Relaxed crystal structures

Pd15PtSn4 (P4/mmm), relaxed in r2SCAN:
{"group": "P4/mmm", "cell": {"a": 4.001, "c": 19.74}, "sites": [["Pd", "1a", 0, 0, 0], ["Pd", "2e", 0, 0.5, 0.5], ["Pd", "2g", 0, 0, 0.197], ["Pd", "2g", 0, 0, 0.3986], ["Pd", "4i", 0, 0.5, 0.0981], ["Pd", "4i", 0, 0.5, 0.2973], ["Pt", "1c", 0.5, 0.5, 0], ["Sn", "2h", 0.5, 0.5, 0.1957], ["Sn", "2h", 0.5, 0.5, 0.3987]]}

YPd2In2 (P21/m), relaxed in r2SCAN:
{"group": "P2_1/m", "cell": {"a": 5.274, "b": 4.694, "c": 8.955, "beta": 106.18}, "sites": [["Y", "2e", 0.2072, 0.25, 0.2622], ["Pd", "2e", 0.0992, 0.25, 0.9032], ["Pd", "2e", 0.6777, 0.25, 0.5374], ["In", "2e", 0.2195, 0.25, 0.6255], ["In", "2e", 0.6362, 0.25, 0.9647]]}

PdAg2Au2 (P-1), relaxed in r2SCAN:
{"group": "P-1", "cell": {"a": 4.974, "b": 5.535, "c": 6.874, "alpha": 105.91, "beta": 111.17, "gamma": 89.72}, "sites": [["Pd", "2i", 0.1826, 0.4452, 0.1962], ["Ag", "2i", 0.2153, 0.3492, 0.6], ["Ag", "2i", 0.4132, 0.7476, 0.9994], ["Au", "2i", 0.0161, 0.9439, 0.1979], ["Au", "2i", 0.3851, 0.8393, 0.5962]]}

PdAg2Au2 (C2/m), relaxed in r2SCAN:
{"group": "C2/m", "cell": {"a": 9.129, "b": 4.077, "c": 6.436, "beta": 135.38}, "sites": [["Pd", "2a", 0, 0, 0], ["Ag", "4i", 0.3994, 0, 0.1974], ["Au", "4i", 0.2015, 0, 0.6011]]}

MgPd7As2 (I4/mmm), relaxed in r2SCAN:
{"group": "I4/mmm", "cell": {"a": 4.004, "c": 20.066}, "sites": [["Mg", "2a", 0, 0, 0], ["Pd", "2b", 0, 0, 0.5], ["Pd", "4d", 0, 0.5, 0.25], ["Pd", "8g", 0, 0.5, 0.0986], ["As", "4e", 0, 0, 0.3302]]}

PdAu4 (R-3m), relaxed in r2SCAN:
{"group": "R-3m", "cell": {"a": 2.89, "c": 35.234}, "sites": [["Pd", "3a", 0, 0, 0], ["Au", "6c", 0, 0, 0.3975], ["Au", "6c", 0, 0, 0.2009]]}
